Relaxed structures: amorphous Ge29As16Ga15S40

A learned potential made each cell by melting and quenching, and set its density. DFT then relaxed only the atoms.

A cell of the glass (As12Ga12Ge23S32), relaxed in r2SCAN-D3:
79
Lattice="12.4013 0 0 0 12.4013 0 0 0 12.4013" pbc="T T T"
Ge 10.801 0.537 0.442
Ga 2.53 9.289 0.538
Ge 11.305 3.009 0.787
Ge 5.818 11.59 0.757
S 0.985 3.814 1.129
S 0.292 9.87 1.106
Ge 4.677 2.329 1.186
Ge 0.479 6.488 1.175
S 3.617 11.075 1.268
Ge 7.092 2.153 1.793
S 6.983 9.815 1.799
As 4.738 4.744 1.947
S 2.663 7.414 1.853
S 8.665 6.759 1.977
S 10.259 12.168 2.458
S 9.985 3.492 2.603
As 3.135 1.352 3.053
Ga 1.521 3.201 3.336
As 6.731 4.258 3.308
Ga 10.153 5.84 3.315
S 12.293 6.43 3.389
Ge 0.202 10.042 3.622
Ge 6.68 0.796 3.823
Ge 6.602 10.617 3.827
Ga 10.181 1.536 3.884
Ga 2.371 8.714 3.892
Ge 3.246 4.781 3.978
Ge 1.403 12.223 4.226
As 0.052 1.912 4.843
As 4.747 9.145 4.772
As 4.57 1.381 4.996
As 5.133 3.719 5.143
S 8.294 9.853 5.209
S 8.393 1.192 5.253
Ge 2.371 6.631 5.362
S 9.357 6.165 5.474
As 5.86 7.195 5.982
S 2.568 11.796 6.174
Ge 9.164 3.883 6.48
As 11.675 9.333 6.45
S 0.646 5.675 6.593
Ga 11.075 6.979 6.716
Ga 0.465 3.303 6.929
Ge 4.038 10.078 6.969
S 3.955 6.493 7.107
S 5.838 11.751 7.24
Ge 7.465 10.148 7.256
Ge 4.877 4.153 7.838
As 1.317 8.935 7.775
S 2.454 2.855 7.891
S 7.539 4.455 8.047
S 12.005 0.122 8.237
S 10.981 3.419 8.222
As 6.365 8.23 8.222
Ga 1.519 11.37 8.17
Ge 10.962 10.562 8.445
S 8.851 11.463 8.493
S 10.244 6.917 8.934
Ga 7.949 6.485 9.024
Ga 5.228 12.262 9.49
Ga 11.315 5.03 9.835
S 2.931 12.193 9.795
S 5.909 1.922 9.977
Ge 1.922 1.983 10.043
Ge 0.813 8.075 10.057
S 0.938 5.843 10.31
S 4.338 4.91 10.742
Ge 11.495 9.799 10.746
S 2.825 8.706 10.8
Ga 8.408 11.218 10.848
S 6.176 10.628 10.871
Ge 4.095 2.682 11.155
S 7.59 6.267 11.27
S 9.113 0.874 11.43
S 10.143 4.173 11.664
S 9.542 9.505 11.782
As 0.309 11.587 11.98
Ge 5.174 6.45 12.23
Ge 9.654 6.779 12.305

A cell of the glass (As14Ga12Ge24S33), relaxed in r2SCAN-D3:
83
Lattice="12.6071 0 0 0 12.6071 0 0 0 12.6071" pbc="T T T"
S 7.568 2.633 0.043
S 0.862 4.761 0.004
Ge 5.902 9.898 0.13
Ge 3.945 8.448 0.247
S 0.456 8.116 0.82
Ge 2 9.801 0.833
S 7.562 6.111 1.282
Ge 5.697 1.875 1.475
Ge 4.732 4.346 1.525
Ge 11.527 11.6 1.568
S 9.421 12.395 1.684
Ge 9.86 6.077 1.79
S 4.312 6.951 1.929
S 0.607 0.578 2.079
S 6.884 9.811 2.061
As 9.976 3.677 2.44
S 2.862 3.618 2.519
Ga 6.406 7.666 2.567
S 4.026 12.347 2.875
Ge 2.042 11.301 3.003
As 12.171 4.16 3.448
Ge 11.566 9.997 3.625
Ge 7.2 1.532 3.653
As 10.715 7.467 3.834
Ge 0.122 1.82 4.011
As 9.243 9.42 4.038
As 8.352 3.618 4.238
Ga 3.567 3.147 4.587
S 7.011 6.937 4.557
S 3.953 9.013 4.703
S 10.949 0.844 4.919
Ga 4.56 12.357 5.122
S 5.456 1.94 5.227
As 0.502 10.817 5.416
Ga 5.059 7.236 5.541
As 6.301 10.682 5.524
S 3.971 5.199 5.76
As 1.702 2.171 5.876
Ge 9.957 2.673 5.879
As 11.733 4.398 5.855
As 10.149 6.32 5.942
S 1.085 7.075 5.924
S 8.022 12.169 5.938
Ga 2.155 9.125 6.022
Ga 9.514 10.374 6.315
As 2.44 12.53 6.481
Ge 11.821 7.708 7.141
Ge 2.206 5.404 7.261
As 11.732 10.192 7.375
S 5.573 7.494 7.8
Ge 9.316 1.449 8.04
Ge 5.963 9.919 7.954
S 8.379 9.341 8.111
S 2.606 9.46 8.238
Ge 3.854 2.451 8.3
S 11.661 1.086 8.465
Ge 3.381 7.399 8.484
S 3.025 0.331 8.632
S 8.911 3.643 9.142
S 5.994 1.797 9.24
S 12.283 4.472 9.325
Ge 11.754 6.869 9.727
Ge 6.102 12.133 10.016
Ga 9.009 10.161 10.157
Ga 7.114 3.295 10.494
S 8.523 12.374 10.497
Ge 12.236 1.166 10.585
S 3.215 3.147 10.58
S 6.218 5.385 10.574
Ga 10.414 4.174 10.737
S 11.141 9.773 10.689
Ge 1.009 3.359 10.861
As 3.256 7.055 10.975
S 7.185 8.915 11.079
S 1.754 10.949 11.492
Ge 0.876 6.86 11.589
As 10.238 6.382 11.74
Ga 7.814 6.696 11.677
Ge 12.234 11.481 11.734
Ga 4.172 4.935 11.802
S 10.853 2.285 12.026
S 5.385 12.04 12.271
Ga 9.028 0.907 12.423

A cell of the glass (As12Ga12Ge23S31), relaxed in r2SCAN-D3:
78
Lattice="12.3458 0 0 0 12.3458 0 0 0 12.3458" pbc="T T T"
S 11.046 4.592 0.27
Ge 0.661 10.425 0.311
S 2.019 6.715 0.376
Ga 6.028 9.55 0.471
Ge 1.561 0.425 0.57
Ge 10.463 10.159 0.657
S 6.946 11.75 0.839
As 3.751 1.661 1.049
Ge 1.353 8.495 1.75
Ge 8.194 4.326 1.924
As 12.187 1.247 2.141
Ga 5.78 0.762 2.243
Ge 8.572 8.103 2.642
S 6.381 9.094 2.679
As 3.511 3.249 2.91
S 6.602 2.79 3.069
Ge 9.654 11.479 3.104
As 1.017 3.112 3.233
S 9.947 3.463 3.161
S 3.016 9.029 3.19
S 12.211 7.796 3.287
Ge 5.169 7.167 3.414
As 12.235 11.588 3.6
S 7.608 6.158 3.746
As 4.859 12.004 4.236
Ga 8.437 2.561 4.504
As 9.529 9.348 4.534
Ga 1.617 8.126 4.732
As 4.068 1.869 4.982
S 8.866 0.401 5.058
S 2.323 5.958 5.148
Ge 0.198 4.879 5.161
Ge 1.594 1.871 5.293
Ge 6.868 11.869 5.735
As 12.137 0.304 5.779
As 5.431 8.256 5.781
Ga 7.959 5.83 6.024
Ge 7.6 9.538 6.046
As 4.977 4.374 6.419
S 8.317 3.639 6.486
S 9.842 6.908 6.828
S 1.169 3.443 6.939
S 1.607 9.067 6.866
Ga 1.41 11.43 7.165
Ge 2.799 5.174 7.445
As 6.024 6.482 7.37
S 3.722 11.646 7.515
Ge 3.887 9.185 7.711
Ge 7.102 0.806 7.861
Ge 6.117 3.063 8.191
Ge 8.564 8.462 8.234
S 9.287 1.136 8.345
S 10.742 9.745 8.267
Ge 10.328 5.035 8.38
S 0.392 0.405 9.047
Ga 10.607 11.848 9.157
S 4.166 2.172 9.348
S 12.316 6.363 9.379
S 6.492 11.804 9.609
S 8.604 5.696 9.903
Ga 11.723 8.476 9.922
Ge 4.032 12.239 9.88
Ga 7.004 4.098 10.255
S 1.283 9.601 10.563
Ge 10.412 3.25 10.831
S 1.67 3.627 10.819
Ge 3.194 8.045 10.921
Ge 0.318 1.686 11.12
S 7.265 8.658 11.234
Ga 7.836 0.325 11.302
Ga 3.907 3.202 11.408
S 9.98 11.836 11.372
Ga 0.413 5.504 11.519
S 5.347 4.884 11.6
S 8.181 2.553 11.7
S 10.691 8.1 11.915
Ge 8.524 7.001 12.233
S 3.883 9.777 12.293

A cell of the glass (As12Ga12Ge22S31), relaxed in r2SCAN-D3:
77
Lattice="12.2938 0 0 0 12.2938 0 0 0 12.2938" pbc="T T T"
S 9.532 6.828 0.093
S 11.829 2.534 0.497
As 3.127 2.898 0.489
S 8.321 3.734 0.451
Ge 5.445 6.522 0.536
S 7.469 0.358 0.636
Ge 9.515 11.496 1.015
Ge 1.417 7.047 1.079
Ge 11.8 0.367 1.321
S 12.19 8.584 1.609
As 3.89 8.07 1.806
Ga 10.126 3.406 1.86
Ge 5.705 9.781 1.989
Ge 1.295 2.659 2.097
S 7.551 8.528 2.082
As 4.764 2.661 2.305
As 5.882 4.899 2.433
As 0.845 5.048 2.675
As 9.295 9.822 2.839
As 10.782 5.397 3.191
S 2.302 10.972 3.281
S 9.874 1.86 3.513
Ge 0.674 0.196 3.573
Ge 4.346 6.422 3.632
Ga 0.571 9.466 3.607
S 5.774 11.1 3.8
S 11.37 11.069 4.352
As 3.359 3.05 4.451
As 7.903 10.908 4.617
As 2.295 5.289 4.656
Ge 10.402 3.603 4.845
S 7.061 3.017 5.08
S 9.311 7.415 5.201
S 0.84 7.913 5.226
Ga 5.69 7.586 5.341
Ge 1.629 1.499 5.502
Ge 7.778 8.812 6.056
Ga 5.126 2.937 6.213
As 0.003 3.154 6.361
Ga 11.183 7.93 6.365
As 8.558 3.918 6.509
Ge 7.427 12.197 6.892
S 11.325 1.293 7.233
S 4.889 1.044 7.387
Ge 4.407 7.099 7.456
Ga 2.681 0.53 7.601
Ge 9.083 1.713 7.605
S 10.842 9.858 7.59
S 4.801 4.765 7.753
S 2.405 10.492 7.825
S 11.217 6.225 8.045
S 2.213 6.986 8.118
Ga 8.471 10.166 8.073
Ge 0.776 4.871 8.464
S 5.413 8.461 8.996
Ge 0.377 9.996 9.18
S 1.796 1.436 9.546
Ga 3.788 9.928 9.592
Ga 5.789 4.597 9.814
S 7.702 5.819 9.77
S 9.414 1.884 9.856
Ge 11.365 7.774 10.002
Ge 12.099 0.098 10.101
Ga 2.522 7.055 10.383
S 5.693 2.522 10.533
Ge 7.889 9.656 10.517
S 4.658 11.817 10.68
Ge 9.635 4.895 11.04
S 4.164 5.631 11.156
S 0.542 6.174 11.166
Ga 7.721 2.051 11.274
S 2.662 9.059 11.304
S 9.856 10.344 11.443
Ge 7.537 7.365 11.549
Ga 2.786 0.778 11.593
Ge 6.252 10.867 12.035
S 0.996 11.653 12.175

A cell of the glass (As13Ga11Ge23S31), relaxed in r2SCAN-D3:
78
Lattice="12.3497 0 0 0 12.3497 0 0 0 12.3497" pbc="T T T"
Ge 1.285 5.017 0.095
S 6.927 11.168 0.09
As 12.017 1.846 0.291
Ge 10.195 5.165 0.326
As 10.704 7.584 0.512
Ge 0.736 7.317 0.693
S 7.975 1.847 1.027
Ge 8.774 9.782 1.293
Ge 6.143 6.826 1.412
Ge 4.111 8.196 1.554
Ge 10.021 1.441 1.712
S 5.435 4.689 1.839
S 1.152 11.008 1.852
S 10.263 11.544 2.106
As 1.447 3.762 2.243
S 4.881 10.007 2.547
Ge 10.426 4.711 2.841
Ga 3.51 4.789 2.934
S 3.781 1.033 3.041
Ga 3.076 11.222 3.031
Ge 0.942 7.331 3.11
S 3.186 7.089 3.435
Ga 7.188 7.215 3.529
S 8.486 9.136 3.649
Ge 7.419 3.288 3.689
As 9.851 2.535 3.842
As 0.23 5.131 3.917
S 8.655 5.467 4.049
Ga 11.438 11.238 4.093
S 7.033 0.141 4.34
S 0.407 0.83 4.502
Ge 0.335 9.202 4.614
Ge 3.903 1.528 5.169
S 3.581 3.846 5.159
S 2.414 10.369 5.247
Ga 8.062 10.719 5.306
S 5.961 6.854 5.542
Ga 10.911 1.437 5.839
S 10.157 11.574 6.002
Ge 1.941 0.137 6.102
Ge 6.178 1.153 6.13
S 11.478 8.041 6.071
S 7.226 3.222 6.179
Ga 5.431 4.661 6.209
As 7.746 7.269 6.903
As 6.826 9.587 7.073
S 1.603 5.379 7.589
Ga 0.178 7.05 7.863
As 11.583 2.469 7.997
Ga 6.366 0.154 8.353
Ge 0.985 0.741 8.415
S 5.084 4.587 8.427
S 4.234 11.414 8.479
S 4.376 7.749 8.59
As 8.147 10.882 8.725
Ge 6.372 6.528 8.917
S 1.118 8.832 8.921
As 11.468 9.853 9.019
Ga 3.14 5.76 9.143
S 10.718 6.331 9.125
S 2.46 2.185 9.234
S 9.954 1.564 9.277
Ge 4.321 9.591 10.047
Ga 3.922 0.726 10.097
S 6.029 1.68 10.061
Ge 0.281 11.556 10.283
Ge 10.406 8.069 10.46
Ge 6.798 9.936 10.515
S 8.07 8.106 10.932
As 10.72 0.421 11.082
Ge 7.888 0.68 11.347
As 11.783 3.895 11.292
S 3.255 5.106 11.332
Ge 6.609 6.082 11.428
S 8.379 4.673 11.5
As 2.571 8.486 11.895
Ge 1.925 10.871 12.107
S 3.623 12.293 12.162

A cell of the glass (As12Ga12Ge22S31), relaxed in r2SCAN-D3:
77
Lattice="12.2938 0 0 0 12.2938 0 0 0 12.2938" pbc="T T T"
Ge 0.296 3.911 0.293
Ge 5.13 9.668 0.313
Ge 1.229 0.222 0.422
Ge 9.414 11.474 0.43
Ge 8.98 2.713 0.518
As 9.167 5.266 0.814
S 2.915 9.155 0.9
Ga 6.834 5.966 0.953
Ge 11.969 9.725 1.345
Ga 5.67 1.529 1.504
As 11.295 2.223 1.456
Ge 0.57 6.074 1.644
S 9.659 9.463 1.822
S 3.724 0.875 2.146
Ge 3.331 7.096 2.165
S 6.163 10.109 2.229
S 7.037 2.746 2.755
As 10.436 5.54 2.912
S 6.533 6.476 3.146
S 2.157 3.689 3.281
Ge 5.188 8.384 3.295
As 10.641 3.124 3.603
S 11.232 12.044 3.738
Ga 10.072 10.161 3.99
Ga 3.37 0.54 4.395
As 2.578 10.524 4.363
Ge 5.69 3.312 4.452
Ga 8.463 6.372 4.474
As 2.361 6.869 4.597
Ge 3.561 4.729 4.668
S 11.203 8.347 4.79
Ge 0.562 3.465 4.908
S 8.14 10.476 5.109
Ga 0.508 11.614 5.266
S 5.311 1.215 5.564
S 1.518 1.396 5.605
S 7.246 4.328 5.736
As 5.445 8.624 5.721
Ge 7.948 8.424 5.917
As 3.638 10.115 6.486
As 3.437 7.63 6.681
S 3.614 4.25 6.914
Ge 11.854 5.35 6.956
Ga 11.35 8.761 6.99
S 9.475 1.435 7.068
S 12.031 10.92 7.346
Ga 5.777 4.568 7.498
S 9.31 5.067 7.898
Ga 5.275 0.946 7.973
S 0.373 7.233 8.002
As 9.031 8.684 8.061
Ga 8.647 2.914 8.472
Ge 10.663 0.219 8.676
S 0.269 3.712 8.668
As 6.094 11.037 8.74
S 3.023 0.995 8.824
S 6.116 6.461 8.805
S 6.349 2.834 8.895
Ge 8.568 10.939 9.158
Ge 8.461 6.621 9.282
Ge 2.623 3.304 9.635
S 2.582 9.818 9.653
S 2.745 6.22 10.444
S 9.741 2.627 10.542
Ge 11.366 4.248 10.498
Ge 2.794 11.845 10.679
Ga 4.902 6.077 10.853
Ge 5.218 11.544 10.981
Ga 2.001 8.249 11.136
Ge 10.225 6.367 11.167
S 8.526 9.979 11.207
S 1.917 2.514 11.788
S 11.715 11.245 11.757
S 6.542 0.804 11.908
S 6.149 7.738 11.881
S 5.672 4.405 12.142
As 12.073 7.69 12.162
